Relaxed surfaces of ZnGeCu6 (P4/mmm)

Miller indices refer to the conventional cell with roughly a = 3.6 Å, c = 7.3 Å. A slab's termination, or an adsorbate's site, needn't be the most stable one. Unless it was free, the lattice is the bulk crystal's, which may come from another functional.

A (112) slab (30 Cu, 5 Ge and 5 Zn atoms), relaxed in r2SCAN+rVV10:
40
Lattice="5.1651 0 0 0 8.8424 0 0 0 22.5326" pbc="T T F"
Ge 0 2.942 6.867
Zn 2.583 7.328 6.984
Cu 1.274 0.712 7.113
Cu 3.891 0.712 7.113
Cu 2.583 2.936 7.065
Cu 1.293 5.111 7.109
Cu 3.872 5.111 7.109
Cu 0 7.337 7.143
Cu 0 1.434 9.194
Ge 2.583 1.418 9.155
Cu 1.278 3.598 9.176
Cu 3.887 3.598 9.176
Zn 0 5.801 9.172
Cu 2.583 5.811 9.158
Cu 1.294 8.031 9.175
Cu 3.871 8.031 9.175
Cu 1.293 6.518 11.237
Cu 3.872 6.518 11.237
Cu 1.293 2.115 11.296
Cu 3.872 2.115 11.296
Cu 0 4.317 11.266
Zn 2.583 4.317 11.266
Ge 0 8.738 11.266
Cu 2.583 8.738 11.266
Cu 0 7.199 13.339
Cu 1.294 0.602 13.358
Cu 3.871 0.602 13.358
Zn 0 2.833 13.361
Cu 2.583 2.822 13.374
Cu 1.278 5.035 13.356
Cu 3.887 5.035 13.356
Ge 2.583 7.216 13.377
Cu 0 1.297 15.39
Cu 1.293 3.522 15.423
Cu 3.872 3.522 15.423
Cu 1.274 7.921 15.42
Cu 3.891 7.921 15.42
Zn 2.583 1.305 15.549
Cu 2.583 5.697 15.468
Ge 0 5.691 15.665

A (223) slab (60 Cu, 10 Ge and 10 Zn atoms), relaxed in r2SCAN+rVV10 with the first 32 atoms held:
80
Lattice="5.1651 0 0 2.5826 16.3115 0 0 0 25.2159" pbc="T T F"
Cu 2.583 6.316 10.479
Zn 5.165 6.316 10.479
Cu 1.291 4.129 10.766
Cu 3.874 4.129 10.766
Ge 2.583 1.931 11.047
Cu 5.165 1.931 11.047
Cu 3.874 16.044 11.328
Cu 6.456 16.044 11.328
Zn 2.583 13.858 11.615
Cu 5.165 13.858 11.615
Cu 3.874 11.672 11.903
Cu 6.456 11.672 11.903
Cu 2.583 9.474 12.183
Ge 5.165 9.474 12.183
Cu 1.291 7.275 12.464
Cu 3.874 7.275 12.464
Zn 2.583 5.089 12.752
Cu 5.165 5.089 12.752
Cu 1.291 2.903 13.039
Cu 3.874 2.903 13.039
Cu 2.583 0.704 13.32
Ge 5.165 0.704 13.32
Cu 3.874 14.818 13.601
Cu 6.456 14.818 13.601
Cu 2.583 12.631 13.888
Zn 5.165 12.631 13.888
Cu 3.874 10.445 14.175
Cu 6.456 10.445 14.175
Ge 2.583 8.247 14.456
Cu 5.165 8.247 14.456
Cu 1.291 6.049 14.737
Cu 3.874 6.049 14.737
Zn 2.583 16.136 7.181
Cu 5.165 16.176 7.264
Ge 5.167 11.863 7.398
Cu 3.882 14.019 7.417
Cu 6.449 14.02 7.417
Cu 2.583 11.894 7.621
Cu 3.892 9.722 7.946
Cu 6.439 9.721 7.946
Zn 2.584 7.531 8.105
Cu 5.166 7.557 8.27
Cu 1.301 5.373 8.522
Cu 3.865 5.373 8.522
Ge 5.165 3.235 8.578
Cu 2.583 3.207 8.733
Cu 1.272 1.052 9.013
Cu 3.893 1.051 9.014
Cu 2.583 15.06 9.403
Zn 5.166 15.07 9.406
Cu 3.891 12.868 9.634
Cu 6.441 12.868 9.634
Ge 2.583 10.697 9.879
Cu 5.166 10.72 9.909
Cu 3.87 8.506 10.208
Cu 6.461 8.505 10.209
Cu 2.582 3.862 15.024
Zn 5.165 3.881 15.004
Cu 1.291 1.672 15.294
Cu 3.873 1.673 15.293
Cu 2.582 15.753 15.618
Ge 5.165 15.783 15.626
Cu 3.859 13.602 15.816
Cu 6.471 13.603 15.816
Zn 2.582 11.311 16.246
Cu 5.165 11.346 16.202
Cu 3.897 9.151 16.449
Cu 6.433 9.152 16.449
Cu 2.583 6.982 16.732
Ge 5.166 6.989 16.944
Cu 1.293 4.832 16.972
Cu 3.873 4.832 16.972
Cu 5.165 2.653 17.218
Zn 2.582 2.674 17.383
Cu 1.272 0.489 17.551
Cu 3.894 0.49 17.55
Cu 5.165 14.659 17.889
Cu 3.881 12.552 17.976
Cu 6.449 12.553 17.976
Ge 2.582 14.677 18.142

A (113) slab (72 Cu, 12 Ge and 12 Zn atoms), relaxed in r2SCAN+rVV10:
96
Lattice="5.1651 0 0 0 21.1222 0 0 0 24.6702" pbc="T T F"
Ge 0 2.801 7.077
Cu 2.583 2.687 7.232
Cu 1.313 4.795 7.599
Cu 3.852 4.795 7.599
Cu 1.283 15.272 7.694
Cu 3.882 15.272 7.694
Zn 2.583 6.929 7.861
Zn 0 17.4 7.858
Cu 0 6.867 8.035
Cu 2.583 17.363 8.04
Cu 1.271 8.997 8.42
Cu 3.894 8.997 8.42
Cu 1.294 19.496 8.415
Cu 3.871 19.496 8.415
Ge 2.583 0.497 8.553
Ge 0 11.166 8.618
Cu 0 0.595 8.653
Cu 2.583 11.147 8.807
Cu 1.283 13.244 9.194
Cu 3.883 13.244 9.194
Cu 1.282 2.671 9.314
Cu 3.883 2.671 9.314
Zn 0 4.841 9.72
Cu 2.583 4.856 9.754
Cu 0 15.394 9.769
Zn 2.583 15.37 9.753
Cu 1.295 7.021 10.161
Cu 3.87 7.021 10.161
Cu 1.282 17.588 10.161
Cu 3.884 17.588 10.161
Ge 2.583 9.219 10.539
Ge 0 19.805 10.548
Cu 0 9.214 10.6
Cu 2.583 19.762 10.598
Cu 1.307 0.789 10.957
Cu 3.858 0.789 10.957
Cu 1.27 11.371 10.998
Cu 3.895 11.371 10.998
Cu 2.583 13.508 11.449
Cu 0 2.959 11.485
Zn 2.583 2.953 11.492
Zn 0 13.514 11.457
Cu 1.288 5.118 11.897
Cu 3.877 5.118 11.897
Cu 1.289 15.689 11.903
Cu 3.876 15.689 11.903
Ge 0 7.32 12.341
Cu 2.583 7.307 12.328
Cu 0 17.886 12.343
Ge 2.583 17.873 12.329
Cu 1.294 9.504 12.767
Cu 3.872 9.504 12.767
Cu 1.295 20.075 12.773
Cu 3.871 20.075 12.773
Zn 0 1.117 13.178
Cu 2.583 1.112 13.185
Cu 0 11.685 13.222
Zn 2.583 11.678 13.213
Cu 1.275 3.281 13.713
Cu 3.89 3.281 13.713
Cu 1.312 13.822 13.673
Cu 3.853 13.822 13.673
Cu 0 5.431 14.072
Ge 2.583 5.387 14.122
Ge 0 15.974 14.131
Cu 2.583 15.979 14.07
Cu 1.301 7.605 14.509
Cu 3.864 7.605 14.509
Cu 1.287 18.172 14.51
Cu 3.878 18.172 14.51
Zn 0 9.823 14.917
Cu 2.583 9.799 14.901
Cu 0 20.337 14.916
Zn 2.583 20.352 14.95
Cu 1.3 1.4 15.356
Cu 3.865 1.4 15.356
Cu 1.3 11.949 15.476
Cu 3.865 11.949 15.476
Cu 0 14.045 15.863
Cu 2.583 3.476 16.017
Ge 0 3.573 16.118
Ge 2.583 14.027 16.052
Cu 1.312 16.196 16.25
Cu 3.854 16.196 16.25
Cu 1.289 5.697 16.255
Cu 3.876 5.697 16.255
Cu 0 7.83 16.63
Cu 2.583 18.326 16.636
Zn 2.583 7.793 16.812
Zn 0 18.264 16.81
Cu 1.299 9.921 16.977
Cu 3.866 9.921 16.977
Cu 1.27 20.398 17.071
Cu 3.895 20.398 17.071
Cu 0 1.384 17.438
Ge 2.583 1.27 17.594

A (214) slab (54 Cu, 9 Ge and 9 Zn atoms), relaxed in r2SCAN+rVV10 with the first 32 atoms held:
72
Lattice="8.1668 0 0 3.2667 9.7054 0 0 0 24.4158" pbc="T T F"
Cu 4.083 0.095 10.094
Cu 4.9 2.527 10.09
Cu 5.717 4.948 10.094
Cu 6.533 7.369 10.099
Ge 6.533 0.645 10.698
Cu 7.35 3.076 10.694
Zn 8.167 5.498 10.698
Cu 8.983 7.919 10.703
Cu 0.817 1.195 11.302
Cu 1.633 3.626 11.297
Cu 2.45 6.047 11.302
Cu 3.267 8.469 11.307
Ge 3.267 1.745 11.906
Cu 4.083 4.176 11.901
Zn 4.9 6.597 11.906
Cu 5.717 9.019 11.91
Cu 5.717 2.294 12.51
Cu 6.533 4.726 12.505
Cu 7.35 7.147 12.51
Cu 8.167 9.568 12.514
Cu 7.35 0.413 13.118
Ge 8.167 2.844 13.114
Cu 8.983 5.275 13.109
Zn 9.8 7.697 13.114
Cu 1.633 0.962 13.722
Cu 2.45 3.394 13.718
Cu 3.267 5.825 13.713
Cu 4.083 8.247 13.718
Cu 4.083 1.512 14.326
Ge 4.9 3.944 14.322
Cu 5.717 6.375 14.317
Zn 6.533 8.796 14.322
Ge 3.398 7 7.063
Zn 1.699 2.211 7.164
Cu 2.525 4.663 7.212
Cu 4.142 9.433 7.2
Cu 3.289 0.344 7.721
Cu 5.761 7.564 7.702
Cu 4.091 2.766 7.759
Cu 4.936 5.169 7.757
Ge 8.151 8.149 8.108
Zn 6.558 3.301 8.17
Cu 5.696 0.877 8.278
Cu 7.359 5.73 8.295
Cu 8.121 1.437 8.829
Cu 9.761 6.317 8.817
Cu 10.543 8.674 8.793
Cu 8.95 3.861 8.855
Zn 3.245 4.433 9.529
Cu 4.058 6.844 9.538
Ge 4.885 9.241 9.494
Cu 2.436 1.986 9.552
Cu 7.336 4.517 14.845
Cu 8.142 6.892 14.841
Cu 6.542 2.045 14.869
Cu 8.985 9.325 14.871
Zn 0.066 0.155 15.625
Cu 9.023 2.622 15.587
Cu 10.656 7.451 15.566
Ge 1.758 5.029 15.782
Cu 2.463 0.742 16.09
Cu 3.279 3.129 16.122
Cu 4.915 8 16.115
Cu 4.124 5.619 16.159
Cu 5.664 3.721 16.695
Cu 7.296 8.585 16.686
Zn 4.815 1.299 16.849
Ge 6.404 6.209 16.982
Cu 8.001 4.312 17.146
Cu 8.83 6.75 17.145
Cu 7.238 1.872 17.154
Cu 9.683 9.133 17.155

A (213) slab (48 Cu, 8 Ge and 8 Zn atoms), relaxed in r2SCAN+rVV10 with the first 22 atoms held:
64
Lattice="8.1668 0 0 -1.6334 8.6902 0 0 0 24.9239" pbc="T T F"
Cu 5.717 1.181 10.776
Zn 4.9 5.526 10.776
Cu 6.533 3.589 11.109
Cu 5.717 7.923 11.117
Ge 0 1.641 11.45
Cu -0.817 5.986 11.45
Cu 0.817 4.05 11.784
Cu 0 8.384 11.791
Cu 2.45 2.102 12.125
Zn 1.633 6.447 12.125
Cu 4.083 0.154 12.466
Cu 3.267 4.51 12.458
Ge 4.9 2.562 12.799
Cu 4.083 6.907 12.799
Cu 6.533 0.614 13.14
Cu 5.717 4.971 13.133
Cu 7.35 3.023 13.474
Zn 6.533 7.368 13.474
Cu 0.817 1.075 13.815
Cu 0 5.431 13.807
Ge 1.633 3.483 14.148
Cu 0.817 7.828 14.148
Cu -0.685 5.275 7.275
Ge 0.161 7.579 7.379
Cu 0.904 3.308 7.608
Cu 2.488 1.304 7.809
Cu 1.715 5.659 7.841
Zn 3.346 3.711 7.993
Cu 2.502 8.028 8.105
Cu 4.922 1.777 8.431
Cu 4.112 6.102 8.44
Ge 4.882 8.515 8.598
Cu 5.73 4.169 8.738
Cu 7.317 2.221 9.037
Cu 6.499 6.63 9.056
Cu 0.745 0.273 9.294
Zn -0.021 4.633 9.482
Cu 1.628 2.647 9.813
Cu 0.8 7.039 9.818
Ge 3.264 0.719 10.078
Cu 2.464 5.075 10.128
Cu 4.09 3.135 10.436
Cu 3.288 7.481 10.468
Cu 3.253 1.539 14.476
Cu 2.457 5.866 14.486
Cu 4.09 3.987 14.798
Zn 3.25 8.266 14.798
Cu 5.73 2.018 15.116
Cu 4.882 6.343 15.068
Cu 7.358 0.043 15.427
Ge 6.662 4.34 15.724
Cu 0.019 2.391 15.871
Cu -0.782 6.749 15.856
Cu 0.851 4.839 16.211
Zn 1.621 0.467 16.295
Cu 2.425 2.888 16.478
Cu 1.603 7.222 16.475
Cu 4.028 0.945 16.75
Cu 4.793 3.311 17.057
Ge 3.127 5.271 17.08
Cu 3.952 7.641 17.124
Cu 5.516 5.744 17.322
Zn 6.37 1.311 17.432
Cu 6.313 8.068 17.616

A (113) slab (36 Cu, 6 Ge and 6 Zn atoms), relaxed in r2SCAN+rVV10 with the first 20 atoms held:
48
Lattice="5.1651 0 0 2.5826 10.5611 0 0 0 24.2265" pbc="T T F"
Cu 3.874 7.039 10.136
Cu 6.456 7.039 10.136
Ge 2.583 9.211 10.58
Cu 5.165 9.211 10.58
Cu 1.291 0.821 11.024
Cu 3.874 0.821 11.024
Zn 2.583 2.983 11.458
Cu 5.165 2.983 11.458
Cu 1.291 5.145 11.891
Cu 3.874 5.145 11.891
Cu 2.583 7.316 12.335
Ge 5.165 7.316 12.335
Cu 3.874 9.487 12.779
Cu 6.456 9.487 12.779
Cu 2.583 1.088 13.213
Zn 5.165 1.088 13.213
Cu 1.291 3.25 13.646
Cu 3.874 3.25 13.646
Ge 2.583 5.421 14.09
Cu 5.165 5.421 14.09
Ge 5.167 2.794 7.087
Cu 2.582 2.703 7.231
Cu 1.307 4.803 7.576
Cu 3.859 4.801 7.577
Zn 2.583 6.919 7.843
Cu 5.164 6.873 8.018
Cu 3.873 8.988 8.421
Cu 6.457 8.989 8.422
Ge 2.582 0.535 8.611
Cu 5.166 0.617 8.697
Cu 1.286 2.681 9.314
Cu 3.882 2.681 9.312
Cu 2.583 4.876 9.733
Zn 5.166 4.853 9.709
Cu 3.868 7.61 14.512
Cu 6.463 7.61 14.511
Cu 2.583 9.795 14.913
Zn 5.165 9.819 14.931
Cu 1.286 1.393 15.477
Cu 3.88 1.393 15.478
Cu 2.583 3.506 15.854
Ge 5.167 3.487 16.021
Cu 3.883 5.665 16.241
Cu 6.448 5.667 16.241
Cu 5.166 7.8 16.636
Zn 2.582 7.755 16.811
Cu 3.863 9.895 16.981
Cu 6.468 9.896 16.981

A (212) slab (42 Cu, 7 Ge and 7 Zn atoms), relaxed in r2SCAN+rVV10 with the first 24 atoms held:
56
Lattice="8.0529 0 0 -1.6565 7.9971 0 0 0 23.8086" pbc="T T F"
Cu 5.568 0.319 10.046
Cu 7.161 2.317 10.043
Cu 0.713 4.318 10.046
Cu 2.319 6.318 10.049
Cu 3.147 0.652 10.792
Zn 4.74 2.65 10.789
Cu 6.333 4.648 10.787
Ge -0.115 6.648 10.789
Cu 0.713 0.982 11.533
Cu 2.319 2.982 11.535
Cu 3.912 4.98 11.533
Cu 5.505 6.978 11.53
Cu 6.333 1.312 12.273
Ge -0.115 3.312 12.276
Cu 1.49 5.313 12.279
Zn 3.083 7.311 12.276
Cu 3.912 1.644 13.019
Cu 5.505 3.642 13.016
Cu -0.943 5.643 13.019
Cu 0.662 7.643 13.022
Cu 1.49 1.977 13.765
Zn 3.083 3.975 13.763
Cu 4.676 5.973 13.76
Ge 6.282 7.973 13.763
Cu 0.618 1.089 7.267
Cu 2.258 3.128 7.259
Cu 3.867 5.076 7.274
Cu 5.472 7.082 7.286
Ge 1.445 5.428 7.6
Zn 6.277 1.405 7.722
Cu -0.153 3.405 7.837
Cu 3.069 7.371 7.867
Cu 3.946 1.674 8.532
Cu 5.529 3.673 8.54
Cu -0.91 5.668 8.506
Cu 0.685 7.656 8.473
Ge 1.57 1.978 9.289
Zn 4.74 5.977 9.349
Cu 3.138 4.005 9.382
Cu 6.343 7.976 9.38
Cu 5.498 0.336 14.449
Cu 7.064 2.299 14.443
Cu 0.608 4.313 14.468
Cu 2.244 6.321 14.469
Zn 3.112 0.641 15.344
Cu 4.74 2.601 15.344
Cu -0.121 6.622 15.287
Ge 6.285 4.643 15.486
Cu 0.71 0.928 15.942
Cu 2.302 2.932 15.929
Cu 3.914 4.925 15.954
Cu 5.523 6.923 15.976
Cu -0.098 3.168 16.548
Cu 3.155 7.224 16.542
Zn 1.556 5.199 16.617
Ge 6.413 1.156 16.736

A (223) slab (60 Cu, 10 Ge and 10 Zn atoms), relaxed in r2SCAN+rVV10 with the first 32 atoms held:
80
Lattice="5.1651 0 0 2.5826 16.3115 0 0 0 25.2224" pbc="T T F"
Cu 2.583 9.474 10.479
Ge 5.165 9.474 10.479
Cu 1.291 7.275 10.76
Cu 3.874 7.275 10.76
Zn 2.583 5.089 11.047
Cu 5.165 5.089 11.047
Cu 1.291 2.903 11.334
Cu 3.874 2.903 11.334
Cu 2.583 0.704 11.615
Ge 5.165 0.704 11.615
Cu 3.874 14.818 11.896
Cu 6.456 14.818 11.896
Cu 2.583 12.631 12.183
Zn 5.165 12.631 12.183
Cu 3.874 10.445 12.471
Cu 6.456 10.445 12.471
Ge 2.583 8.247 12.752
Cu 5.165 8.247 12.752
Cu 1.291 6.049 13.032
Cu 3.874 6.049 13.032
Cu 2.583 3.862 13.32
Zn 5.165 3.862 13.32
Cu 1.291 1.676 13.607
Cu 3.874 1.676 13.607
Cu 2.583 15.789 13.888
Ge 5.165 15.789 13.888
Cu 3.874 13.591 14.169
Cu 6.456 13.591 14.169
Zn 2.583 11.405 14.456
Cu 5.165 11.405 14.456
Cu 3.874 9.218 14.743
Cu 6.456 9.218 14.743
Ge 5.167 3.064 7.044
Cu 2.584 3.103 7.131
Cu 1.28 0.906 7.43
Cu 3.886 0.907 7.429
Zn 5.166 15.016 7.574
Cu 2.583 15.054 7.721
Ge 2.581 10.693 7.986
Cu 3.871 12.862 7.975
Cu 6.459 12.861 7.975
Cu 5.165 10.716 8.203
Cu 3.858 8.543 8.507
Cu 6.472 8.542 8.508
Zn 5.166 6.372 8.656
Cu 2.583 6.357 8.801
Cu 1.265 4.205 8.991
Cu 3.902 4.206 8.991
Ge 2.583 1.995 9.334
Cu 5.166 1.965 9.385
Cu 3.883 16.034 9.647
Cu 6.447 16.035 9.647
Zn 2.582 13.827 9.932
Cu 5.165 13.828 9.922
Cu 3.855 11.638 10.206
Cu 6.476 11.637 10.207
Cu 2.583 7.004 15.02
Ge 5.165 7.032 15.06
Cu 1.304 4.861 15.293
Cu 3.861 4.861 15.293
Zn 2.583 2.675 15.565
Cu 5.166 2.657 15.588
Cu 1.286 0.452 15.807
Cu 3.88 0.452 15.806
Cu 5.166 14.465 16.232
Cu 3.895 12.274 16.428
Cu 6.436 12.274 16.428
Ge 2.583 14.348 16.43
Cu 2.583 10.127 16.685
Zn 5.165 10.134 16.851
Cu 1.314 7.967 17.003
Cu 3.853 7.966 17.003
Cu 5.166 5.807 17.313
Cu 1.292 3.679 17.52
Cu 3.875 3.679 17.521
Ge 2.583 5.827 17.533
Cu 2.583 1.52 17.769
Zn 5.167 1.561 17.951
Cu 3.89 15.74 17.988
Cu 6.442 15.741 17.987

A (312) slab (60 Cu, 10 Ge and 10 Zn atoms), relaxed in r2SCAN+rVV10:
80
Lattice="8.8424 0 0 2.8081 9.8479 0 0 0 24.0389" pbc="T T F"
Ge 8.895 7.967 7.076
Cu 6.737 0.579 7.248
Zn 7.478 3.08 7.181
Cu 2.26 0.644 7.272
Cu 2.974 3.11 7.254
Cu 3.72 5.604 7.264
Cu 8.152 5.574 7.271
Cu 4.414 8.053 7.274
Ge 4.508 1.339 7.874
Cu 5.24 3.809 8.099
Zn 5.918 6.279 8.094
Cu 10.337 6.257 8.138
Cu 6.687 8.716 8.071
Cu 11.049 8.713 8.123
Cu 8.908 1.317 8.17
Cu 9.607 3.794 8.164
Cu 6.624 1.999 9.302
Ge 2.911 4.479 9.269
Cu 7.335 4.48 9.314
Cu 8.048 6.958 9.338
Zn 4.366 9.412 9.332
Cu 8.762 9.367 9.326
Cu 2.188 2.018 9.35
Cu 3.661 6.963 9.35
Cu 3.77 0.264 10.303
Cu 4.422 2.702 10.275
Cu 5.142 5.167 10.336
Ge 10.272 7.635 10.333
Cu 8.168 0.248 10.372
Zn 8.836 2.706 10.371
Cu 9.536 5.16 10.382
Cu 5.878 7.645 10.357
Cu 1.525 0.926 11.488
Ge 5.919 0.912 11.486
Cu 2.215 3.382 11.487
Cu 6.611 3.368 11.489
Cu 2.903 5.838 11.468
Zn 7.319 5.83 11.504
Cu 3.629 8.316 11.488
Cu 8.04 8.302 11.529
Cu 3.74 1.62 12.55
Cu 5.119 6.534 12.51
Zn 5.841 9.006 12.535
Cu 8.136 1.606 12.552
Ge 4.432 4.076 12.553
Cu 8.826 4.062 12.551
Cu 9.53 6.52 12.551
Cu 10.256 8.998 12.571
Zn 1.515 2.282 13.668
Cu 2.183 4.74 13.667
Cu 6.581 4.724 13.736
Ge 2.887 7.201 13.706
Cu 7.281 7.191 13.682
Cu 3.623 9.676 13.657
Cu 8.017 9.668 13.703
Cu 5.929 2.286 13.764
Cu 3.016 0.508 14.725
Cu 3.727 2.989 14.737
Cu 8.163 2.97 14.688
Zn 8.793 5.424 14.707
Cu 4.397 5.469 14.713
Cu 5.111 7.878 14.7
Cu 9.498 7.873 14.689
Ge 7.44 0.509 14.77
Cu 0.744 1.194 15.875
Cu 5.111 1.179 15.94
Cu 1.443 3.671 15.869
Cu 2.11 6.123 15.916
Cu 2.822 8.579 15.901
Zn 7.241 8.557 15.945
Cu 6.472 6.12 15.968
Ge 5.843 3.649 16.165
Cu 7.377 1.878 16.785
Cu 8.091 4.344 16.767
Cu 3.614 4.409 16.791
Cu 8.745 6.783 16.765
Cu 9.439 9.232 16.775
Cu 5.007 9.262 16.768
Zn 2.873 1.908 16.858
Ge 4.265 6.869 16.963

A (114) slab (42 Cu, 7 Ge and 7 Zn atoms), relaxed in r2SCAN+rVV10:
56
Lattice="5.1651 0 0 0 12.5787 0 0 0 24.4436" pbc="T T F"
Cu 1.285 2.134 7.275
Cu 3.88 2.134 7.275
Zn 0 4.207 7.714
Ge 0 10.576 7.822
Cu 2.583 4.149 7.889
Cu 2.583 10.504 7.947
Cu 1.293 12.545 8.501
Cu 3.872 12.545 8.501
Cu 1.298 6.179 8.555
Cu 3.867 6.179 8.555
Ge 2.583 8.239 9.056
Cu 0 8.323 9.124
Zn 2.583 1.961 9.339
Cu 0 1.974 9.356
Cu 1.285 4.061 10.041
Cu 3.88 4.061 10.041
Cu 1.287 10.313 10.034
Cu 3.879 10.313 10.034
Ge 0 6.192 10.695
Zn 0 12.384 10.738
Cu 2.583 6.149 10.772
Cu 2.583 12.404 10.753
Cu 1.304 8.228 11.449
Cu 3.861 8.228 11.449
Cu 1.284 1.905 11.499
Cu 3.881 1.905 11.499
Cu 0 4.021 12.222
Ge 2.583 4.021 12.222
Cu 0 10.311 12.222
Zn 2.583 10.311 12.222
Cu 1.284 6.138 12.945
Cu 3.881 6.138 12.945
Cu 1.304 12.394 12.995
Cu 3.861 12.394 12.995
Ge 0 1.851 13.748
Cu 2.583 1.894 13.672
Zn 0 8.237 13.706
Cu 2.583 8.217 13.69
Cu 1.285 3.982 14.403
Cu 3.88 3.982 14.403
Cu 1.287 10.308 14.41
Cu 3.879 10.308 14.41
Cu 0 6.069 15.088
Zn 2.583 6.082 15.104
Cu 0 12.299 15.319
Ge 2.583 12.383 15.387
Cu 1.298 1.864 15.889
Cu 3.867 1.864 15.889
Cu 1.293 8.077 15.943
Cu 3.872 8.077 15.943
Cu 2.583 10.118 16.496
Cu 2.583 3.894 16.554
Ge 0 10.046 16.622
Zn 0 3.836 16.73
Cu 1.285 5.909 17.169
Cu 3.88 5.909 17.169

A (201) slab (72 Cu, 12 Ge and 12 Zn atoms), relaxed in r2SCAN+rVV10:
96
Lattice="7.3046 0 0 0 14.8114 0 0 0 24.7586" pbc="T T F"
Ge 7.298 3.454 7.266
Cu 1.829 10.954 7.356
Cu 0.022 12.64 7.707
Cu 3.628 12.654 7.713
Cu 1.745 5.155 7.75
Cu 5.564 5.185 7.759
Zn 3.638 6.823 8.027
Zn 0.022 6.92 8.018
Cu 1.821 14.335 8.077
Cu 5.478 14.314 8.103
Cu 7.292 1.221 8.36
Cu 5.455 8.514 8.425
Cu 1.855 8.606 8.387
Cu 3.657 1.156 8.474
Ge 3.775 10.298 8.547
Ge 7.181 10.274 8.523
Cu 1.866 2.919 8.789
Cu 5.431 2.935 8.79
Cu 3.65 4.679 9.272
Cu 5.484 12.068 9.256
Cu 1.822 12.197 9.406
Cu 0.003 4.757 9.482
Cu 1.839 6.529 9.792
Cu 5.467 6.5 9.824
Zn 3.671 13.887 9.805
Zn 7.284 13.911 9.769
Cu 1.813 0.814 10.215
Cu 5.486 0.841 10.237
Cu 0.009 8.234 10.191
Cu 3.645 8.262 10.205
Cu 5.497 9.926 10.544
Cu 1.81 9.964 10.495
Ge 0.002 2.544 10.559
Ge 3.647 2.558 10.556
Cu 3.673 11.635 10.976
Cu 7.285 11.664 10.986
Cu 1.852 4.328 11.087
Cu 5.452 4.308 11.091
Zn 3.647 6.073 11.522
Cu 1.816 13.448 11.51
Cu 5.487 13.42 11.481
Zn 0.005 6.103 11.578
Cu 7.297 0.382 11.949
Cu 3.659 0.384 11.969
Cu 1.835 7.829 11.988
Cu 5.471 7.82 12.016
Cu 1.827 2.123 12.363
Cu 5.479 2.131 12.396
Ge 0.002 9.526 12.37
Ge 3.654 9.539 12.388
Cu 1.819 11.245 12.743
Cu 0.006 3.87 12.789
Cu 3.645 3.872 12.809
Cu 5.488 11.235 12.771
Cu 5.468 5.617 13.249
Zn 3.657 12.962 13.181
Zn 7.3 12.992 13.236
Cu 1.835 5.645 13.277
Cu 5.504 14.737 13.672
Cu 1.8 14.757 13.668
Cu 0.021 7.43 13.783
Cu 3.633 7.4 13.773
Ge 3.655 1.709 14.2
Ge 7.299 1.695 14.203
Cu 1.844 9.138 14.215
Cu 5.463 9.101 14.264
Cu 1.834 3.412 14.521
Cu 5.466 3.44 14.543
Cu 3.662 10.831 14.568
Cu 7.297 10.803 14.553
Cu 1.815 12.564 14.934
Zn 0.019 5.178 14.953
Zn 3.632 5.154 14.99
Cu 5.491 12.536 14.966
Cu 3.655 14.308 15.277
Cu 5.474 6.868 15.353
Cu 1.831 6.997 15.503
Cu 7.303 14.386 15.487
Cu 1.779 1.318 15.968
Cu 5.518 1.335 15.97
Ge 0.123 8.767 16.212
Ge 3.529 8.791 16.236
Cu 0.005 3.098 16.285
Cu 1.803 10.551 16.334
Cu 3.64 3.032 16.398
Cu 5.507 10.459 16.372
Cu 5.473 4.73 16.681
Cu 1.825 4.75 16.656
Zn 3.674 12.145 16.741
Zn 7.29 12.242 16.732
Cu 7.28 6.411 17.046
Cu 1.912 13.88 17
Cu 5.398 13.909 17.008
Cu 3.675 6.425 17.052
Cu 5.481 8.111 17.402
Ge 3.645 0.799 17.492

A (100) slab (18 Cu, 3 Ge and 3 Zn atoms), relaxed in r2SCAN+rVV10 with the first 8 atoms held:
24
Lattice="3.6523 0 0 0 7.177 0 0 0 23.2708" pbc="T T F"
Cu 1.826 0 10.722
Cu 0 1.787 10.722
Cu 1.826 3.588 10.722
Cu 0 5.39 10.722
Zn 0 0 12.548
Cu 1.826 1.787 12.548
Ge 0 3.588 12.548
Cu 1.826 5.39 12.548
Cu 1.826 0 7.169
Cu 0 1.749 7.171
Cu 1.826 3.588 7.167
Cu 0 5.428 7.171
Zn 0 0 8.925
Cu 1.826 1.78 8.935
Ge 0 3.588 8.85
Cu 1.826 5.397 8.935
Cu 1.826 0 14.374
Cu 0 1.824 14.368
Cu 1.826 3.588 14.363
Cu 0 5.353 14.368
Zn 0 0 16.15
Cu 1.826 1.809 16.124
Cu 1.826 5.368 16.124
Ge 0 3.588 16.337
